Relaxed structures from a DFT study of interstitial F near the interface of amorphous HfO2 on amorphous InGa3Zn2O8

They can include metastable forms and reference structures, such as a clean host or a free molecule. Learned potentials proposed many of the starting structures, and made any amorphous part.

A periodic cell (FGa60Hf80In20O320Zn40, charge +1), relaxed in HSE06:
521
Lattice="11 11 0 -11 11 0 0 0 25.96" pbc="T T T"
O -4.698 8.403 0.014
O 6.322 8.371 0.002
Ga 0.878 4.853 0.173
Ga 0.876 15.848 0.194
O 0.628 1.312 0.37
O 0.633 12.338 0.379
Ga -9.189 9.343 0.568
Ga 1.817 9.346 0.565
O 4.516 5.753 0.731
O -6.711 10.989 0.657
O 4.29 10.992 0.66
O 4.51 16.751 0.748
O 0.577 8.018 0.8
O 0.561 19.021 0.81
O -0.724 5.841 0.936
O -7.543 8.465 0.917
O 3.467 8.468 0.912
Zn -6.246 12.894 0.99
Zn 4.757 12.896 0.997
O -0.726 16.841 0.953
In -1.267 2.438 1.089
In -1.275 13.459 1.094
O -3.283 9.969 1.324
O 7.704 9.962 1.318
O 1.827 5.502 1.668
O -3.813 5.867 1.714
Zn -3.718 11.865 1.704
Zn 7.284 11.855 1.704
O 1.828 16.503 1.687
O -3.816 16.865 1.708
Zn -3.91 7.976 1.787
Zn 7.08 7.97 1.797
In -1.221 9.838 1.844
In 9.767 9.807 1.856
O -9.988 10.346 1.95
O 1.015 10.36 1.939
Ga -6.502 9.78 2.092
Ga 4.491 9.786 2.099
Ga -9.617 12.275 2.125
Ga 1.387 12.303 2.127
O -4.788 13.633 2.138
O 6.22 13.625 2.149
Zn -5.305 15.59 2.085
Zn 5.705 15.586 2.093
O -7.868 13.014 2.174
O 3.14 13.031 2.183
Ga 0.506 6.767 2.261
O -1.949 7.799 2.346
Ga 0.508 17.77 2.273
O 0.566 3.002 2.373
In 3.458 6.775 2.442
O 0.576 14.037 2.396
O -1.969 18.792 2.369
Ga -2.106 5.621 2.535
O -1.662 11.889 2.475
O 9.346 11.858 2.469
Ga -2.109 16.632 2.546
In 3.463 17.772 2.459
O -2.091 3.731 2.56
O -2.1 14.742 2.566
Zn 2.594 3.832 2.673
Zn 2.615 14.844 2.714
O -5.781 8.087 2.861
O 5.218 8.09 2.869
O -5.238 11.066 2.966
O 5.759 11.059 2.975
O 1.703 7.862 3.143
O 1.711 18.859 3.147
O 4.193 4.91 3.352
O 4.222 15.912 3.379
O -0.416 5.789 3.541
O -7.665 10.171 3.471
O 3.322 10.191 3.468
Zn -3.471 13.903 3.626
Zn 7.55 13.879 3.632
O -0.413 16.807 3.566
Ga -9.491 9.663 3.736
Ga 1.492 9.675 3.722
Zn -6.97 12.015 3.704
Zn 4.04 12.029 3.711
Ga 0.109 4.048 3.85
Ga 0.145 15.079 3.886
O -0.735 9.683 3.995
O -0.745 20.645 4.016
O -9.843 11.745 4.078
O 1.149 11.788 4.066
O -2.822 6.074 4.295
O -2.831 17.08 4.3
Ga -4.26 10.674 4.447
O 1.841 4.247 4.532
In -1.964 7.981 4.487
Ga 6.731 10.667 4.458
In -0.934 11.833 4.508
In 10.07 11.789 4.502
In -1.967 18.965 4.54
O 1.877 15.281 4.582
Ga -5.56 7.907 4.708
Ga 5.435 7.894 4.716
O -3.911 8.912 4.669
O 7.083 8.91 4.707
O 3.457 6.903 4.853
O -3 12.011 4.928
O 7.997 12.004 4.902
O 3.462 17.907 4.865
O -0.794 2.954 5.02
Ga 3.381 5.061 5.111
O -0.769 14.013 5.071
O -4.432 14.628 5.078
O 6.598 14.594 5.105
Ga 3.45 16.068 5.158
O -7.339 12.978 5.267
O 3.676 13.033 5.255
Ga -3.799 5.227 5.552
O 1.568 9.321 5.566
Ga -3.788 16.232 5.573
O 1.577 20.29 5.585
O -5.109 6.479 5.726
O 5.902 6.485 5.755
O -5.161 11.255 5.934
O 5.835 11.289 5.94
In -9.124 12.306 6.012
In 1.873 12.374 5.98
Ga 2.712 8.034 6.07
Zn -5.977 13.966 6.147
Ga 2.749 19.034 6.102
Zn 5.042 13.969 6.188
O -6.455 8.72 6.313
O 4.518 8.723 6.292
O -1.308 7.946 6.448
O -1.313 18.905 6.533
O -0.221 0.339 6.559
O -0.202 11.409 6.566
Zn -0.033 9.385 6.656
Ga -3.602 12.141 6.741
Ga 7.422 12.172 6.714
Zn -0.013 20.331 6.688
Ga -0.611 3.425 6.777
O 3.964 4.565 6.784
Ga -0.612 14.46 6.842
O 4.038 15.592 6.86
Ga 4.686 10.416 7.042
Ga -6.306 10.417 7.065
O -0.526 5.173 7.246
O 0.983 2.666 7.308
O -3.098 5.233 7.281
O 2.991 11.084 7.326
O 1.049 13.761 7.309
O -2.994 16.179 7.253
Zn 5.528 7.242 7.433
Zn -5.378 7.265 7.424
O -8.021 11.029 7.369
O -4.74 13.345 7.524
O -0.455 16.185 7.452
O -1.96 2.357 7.572
Ga -1.927 6.662 7.607
O 1.991 7.433 7.645
O -1.94 13.404 7.624
O 6.306 13.359 7.569
O -2.71 10.82 7.748
O 8.262 10.793 7.7
Ga -1.856 17.601 7.726
O 2.055 18.401 7.684
Zn 1.149 16.73 8.133
Zn 0.869 5.915 8.204
O -3.626 7.701 8.239
Ga -1.124 11.721 8.2
Ga 9.864 11.667 8.174
O 7.348 7.585 8.286
O 5.741 10.337 8.534
O -5.252 10.416 8.549
O 0.374 9.826 8.629
In -3.342 3.667 8.697
Ga 4.037 4.681 8.698
Ga 7.394 9.416 8.708
In -3.447 14.685 8.697
O 0.378 20.821 8.666
Ga -3.581 9.488 8.817
Ga 2.152 10.391 8.816
Ga 4.225 15.711 8.828
O -6.456 6.745 8.937
O 4.466 6.747 8.931
Ga -8.839 10.395 8.895
Zn 1.648 2.68 9.039
Zn 1.825 13.615 8.986
Zn 5.463 12.567 9.144
O -7.369 13.877 9.101
O 3.807 13.883 9.094
O -0.845 6.928 9.193
Zn -5.475 12.517 9.153
O -5.2 15.659 9.291
Ga 2.776 7.436 9.381
O -1.021 18.013 9.448
Ga 2.823 18.437 9.438
O 2.293 5.479 9.529
O 3.384 9.22 9.49
O 6.018 15.727 9.549
O -7.595 9.229 9.588
O 2.418 16.477 9.591
Ga -0.322 8.704 9.966
O 8.852 9.482 10.005
O -9.107 11.809 9.996
O 1.969 11.781 9.957
O 9.881 12.032 10.013
O -1.022 12.058 10.031
O -3.793 13.111 9.987
Ga -0.33 19.742 10.023
In 6.387 6.514 10.073
O -2.078 9.423 10.076
O 7.117 13.158 10.13
In -4.651 6.728 10.191
O 6.348 8.768 10.433
O -2.843 15.945 10.447
O -2.206 4.236 10.487
O -4.59 8.933 10.485
O 1.314 7.862 10.564
Ga 4.797 9.859 10.559
O 1.31 18.84 10.588
Ga -1.486 5.93 10.692
Ga -6.179 9.918 10.671
O -6.181 11.726 10.719
O 4.816 11.664 10.672
O 1.005 3.231 10.756
O 1.33 14.142 10.771
Ga 8.289 12.061 10.967
Ga -2.651 12.178 10.989
Ga -1.44 17.013 10.967
Zn 0.516 11.362 11.108
In -7.659 13.053 11.11
Zn 0.443 0.49 11.171
O -2.838 6.99 11.193
In 3.389 13.06 11.161
Ga 1.783 4.892 11.356
Ga 2.007 15.804 11.44
Ga 7.809 9.186 11.492
O 3.751 15.112 11.525
Ga -3.054 8.993 11.635
O 3.445 4.065 11.651
O -0.055 5.439 11.701
Zn 7.286 14.565 11.678
O -0.112 16.075 11.739
O -2.831 18.184 11.654
O 0.014 9.575 11.809
O -0.028 20.585 11.817
O 5.424 6.39 11.879
O -5.737 6.654 11.956
In -0.674 3.172 12.107
Zn -3.446 14.963 12.106
O 7.543 10.837 12.178
O -3.308 10.948 12.2
In -0.304 13.946 12.205
O 4.49 9.285 12.287
O -2.287 13.431 12.296
O -6.514 9.406 12.392
Ga 1.136 8.077 12.462
O 8.449 13.12 12.502
Ga 1.12 18.993 12.464
Ga 4.766 4.868 12.551
Ga 4.88 16.028 12.581
O 2.106 17.283 12.743
O 2.081 6.383 12.777
O 0.102 1.3 12.912
O 7.83 7.902 12.898
O -8.094 12.099 12.893
O 0.396 12.117 12.932
Zn 5.608 7.909 13.021
O 3.216 12.111 12.968
O -5.013 14.643 13.134
O 6.158 14.857 13.147
Zn -5.28 8.125 13.184
O -3.392 8.487 13.334
O 1.627 14.703 13.273
O -0.382 18.226 13.295
O 1.182 3.802 13.353
Zn 10.369 10.461 13.45
O -0.388 7.511 13.473
Zn -0.592 10.402 13.473
Zn 3.519 10.246 13.562
Zn -7.631 10.299 13.565
F -2.592 16.209 13.573
O -1.413 4.304 13.758
Hf 0.169 5.59 13.87
Hf 0.352 16.341 13.907
O 2.159 8.674 14.001
O 2.098 19.601 13.985
Hf 1.749 2.104 14.121
Hf 7.409 11.949 14.101
Hf -3.691 11.72 14.175
Hf 1.975 12.972 14.229
O -0.694 14.664 14.202
O 4.206 5.25 14.294
O 4.262 16.265 14.334
Zn -2.023 7.768 14.478
Hf 3.146 6.929 14.646
Zn -1.828 18.385 14.567
O -2.11 10.711 14.705
O 8.834 10.733 14.653
Hf 3.188 17.947 14.661
O 4.989 7.879 14.828
O -6.047 7.888 14.953
O -5.39 12.78 14.991
O 5.77 12.897 14.983
O 0.274 21.453 15.132
O 0.278 10.471 15.18
O 6.153 10.481 15.178
Hf -5.792 14.744 15.226
O 1.61 5.755 15.312
O -4.811 10.418 15.288
O -2.594 13.103 15.302
O 8.572 13.163 15.32
Hf 5.344 14.836 15.251
O 1.709 16.688 15.334
O -7.952 10.763 15.414
O 3.041 10.905 15.361
O -7.893 13.913 15.468
Hf -2.21 15.167 15.511
O -0.969 5.923 15.641
O 3.281 13.856 15.565
O -0.919 16.836 15.574
Hf -2.076 4.177 15.737
O -3.939 4.94 15.695
O -4.12 15.896 15.668
O 0.683 1.873 15.817
O 0.81 12.834 15.897
O -2.93 18.984 15.975
O -2.937 7.907 16.137
Hf 9.966 11.794 16.084
Hf -1.013 11.869 16.067
Hf 1.579 9.421 16.165
Hf 1.544 20.391 16.181
Hf 6.192 8.726 16.331
Hf 4.745 11.586 16.294
Hf -4.796 8.666 16.434
Hf -6.304 11.506 16.358
O 2.759 7.685 16.545
O 2.722 18.663 16.566
O 0.011 8.069 16.815
O -0.027 19.007 16.752
O -0.033 3.99 16.964
Hf 0.609 6.118 17.046
O 0.115 15.003 17.043
Hf 0.672 17.086 17.058
Hf 1.876 2.945 17.189
Hf 1.932 13.954 17.25
O -5.788 14.907 17.226
O 5.32 14.951 17.25
O 4.749 9.745 17.402
O 5.509 7.16 17.538
O -6.253 9.702 17.498
O 9.976 10.345 17.522
O -1.067 10.405 17.526
O -2.507 15.296 17.518
O -5.504 7.128 17.62
O -2.551 4.242 17.711
O -4.949 12.106 17.746
O 6.066 12.126 17.73
Hf -1.878 8.479 17.809
O -7.487 12.697 17.834
O -1.397 12.84 17.848
Hf -4.23 16.478 17.795
Hf -1.904 19.44 17.759
O -1.41 1.793 17.867
Hf -4.192 5.499 17.897
O -8.897 10.062 17.913
O 2.147 10.071 17.905
O 3.552 12.721 17.903
O 2.141 4.813 17.979
O 7.352 9.538 17.985
O 2.233 15.861 18.024
O -3.65 9.533 18.053
Hf -7.334 8.037 18.432
Hf 3.684 8.045 18.397
O 1.08 1.733 18.643
O -2.798 17.776 18.609
O -2.776 6.781 18.692
O 1.102 12.728 18.688
Hf -0.93 14.64 18.786
Hf -0.91 3.597 18.859
O -0.239 5.713 18.89
Hf -5.719 13.728 18.887
Hf 5.296 13.733 18.906
O -0.239 16.748 18.873
O 1.712 7.518 19.036
O 1.697 18.517 19.037
Hf 10.19 11.416 19.236
Hf -0.795 11.463 19.232
Hf -4.408 10.974 19.378
Hf 6.587 10.969 19.357
Hf -8.297 11.434 19.359
Hf 2.722 11.433 19.367
O -4.862 15.629 19.488
O 3.869 6.364 19.604
O -0.879 8.356 19.59
O 6.169 15.628 19.575
O -0.895 19.371 19.554
O 3.869 17.397 19.681
Hf 1.805 5.607 19.901
O -4.008 13.045 19.872
O 6.995 13.035 19.878
Hf 1.806 16.617 19.924
O -7.509 9.402 20.017
O 3.538 9.394 19.997
O -6.323 11.908 20.023
O 4.7 11.903 20.039
O 8.487 10.766 20.144
O -2.172 15.49 20.137
O -2.105 4.458 20.247
O -10.161 10.697 20.196
O 0.84 10.688 20.183
O -2.493 10.785 20.159
O 0.766 3.885 20.304
O 0.747 14.907 20.282
Hf -1.545 6.432 20.441
O -1.1 13.091 20.45
O -6.844 14.401 20.447
Hf -1.56 17.434 20.396
O -1.071 2.044 20.451
Hf 0.901 8.703 20.548
O 4.173 14.406 20.471
Hf 0.889 19.703 20.551
O -4.757 9.777 21.026
O 6.248 9.77 21.014
Hf 4.744 5.287 21.167
O -8.615 12.554 21.151
O 2.381 12.564 21.161
Hf 4.737 16.295 21.227
O 0.41 6.727 21.284
O -2.9 7.661 21.348
Hf -3.348 14.289 21.301
Hf 7.602 14.305 21.315
O 0.389 17.738 21.283
O -2.905 18.65 21.323
Hf 0.596 2.302 21.528
Hf 0.59 13.335 21.513
O 2.688 5.59 21.725
O 2.666 16.571 21.758
Hf -6.573 9.034 21.863
Hf 4.437 9.031 21.856
Hf -2.796 9.599 21.858
Hf 8.194 9.586 21.851
O -5.677 7.174 22.018
O 5.326 7.163 21.984
O -0.663 9.433 21.98
Hf -6.782 12.989 22.036
O -4.38 15.886 22.007
O -0.672 20.431 21.972
O -4.381 4.903 22.068
O 2.336 8.412 22.07
Hf 4.208 12.99 22.051
O 2.32 19.405 22.08
O -1.893 16.602 22.389
O -1.881 5.654 22.451
O -6.762 10.943 22.534
O 4.236 10.94 22.534
O -4.769 13.151 22.513
O 6.218 13.152 22.531
O -6.768 14.959 22.906
O 4.229 14.964 22.932
Hf -3.745 17.641 22.926
O -2.316 2.817 22.954
Hf -3.739 6.67 22.963
O -2.306 13.812 22.966
O 0.471 3.464 23.136
Hf 1.672 6.756 23.067
O 0.472 14.481 23.131
Hf 1.661 17.753 23.08
O 0.456 0.927 23.238
O 0.456 11.941 23.233
O -3.732 8.696 23.521
O 7.274 8.667 23.511
O -2.258 10.739 23.523
O 8.732 10.726 23.519
Hf -0.26 10.153 23.784
Hf -0.274 21.144 23.785
Hf -1.342 4.372 23.887
Hf -1.354 15.39 23.894
O 0.394 8.195 23.975
O -6.712 8.907 24.016
O 4.298 8.904 24.014
O -7.825 12.692 24.033
O 3.176 12.692 24.04
O 0.375 19.191 23.981
O 3.135 6.354 24.396
Hf -3.899 13.199 24.409
Hf 7.099 13.205 24.419
O 3.126 17.362 24.411
O 0.337 5.78 24.495
O -5.189 5.971 24.498
O 5.819 5.96 24.472
O 0.335 16.781 24.51
Hf -7.065 10.841 24.563
Hf 3.935 10.838 24.564
Hf 1.274 2.18 24.671
O -2.475 6.534 24.717
O -4.909 11.297 24.685
O 6.092 11.292 24.687
Hf 1.271 13.19 24.665
O -2.446 17.472 24.67
Hf 4.152 4.482 24.782
Hf 4.15 15.492 24.81
O -9.079 10.271 24.963
O 1.922 10.278 24.962
O -2.952 3.91 25.091
O -2.959 14.9 25.098
Hf 7.525 9.95 25.154
Hf -3.465 9.967 25.16
Hf -0.771 7.35 25.387
Hf 4.663 7.449 25.364
Hf -6.345 7.461 25.375
O -5.581 14.001 25.404
O 5.423 14.006 25.417
Hf -0.781 18.343 25.394
O -0.311 3.492 25.539
O 2.343 3.82 25.471
O -1.349 9.401 25.533
O -0.317 14.499 25.538
O 2.339 14.824 25.48
O -1.368 20.385 25.532
Zn -3.761 5.483 25.815
Zn -3.766 16.481 25.809
O -2.787 12.274 25.891
O 8.214 12.28 25.892
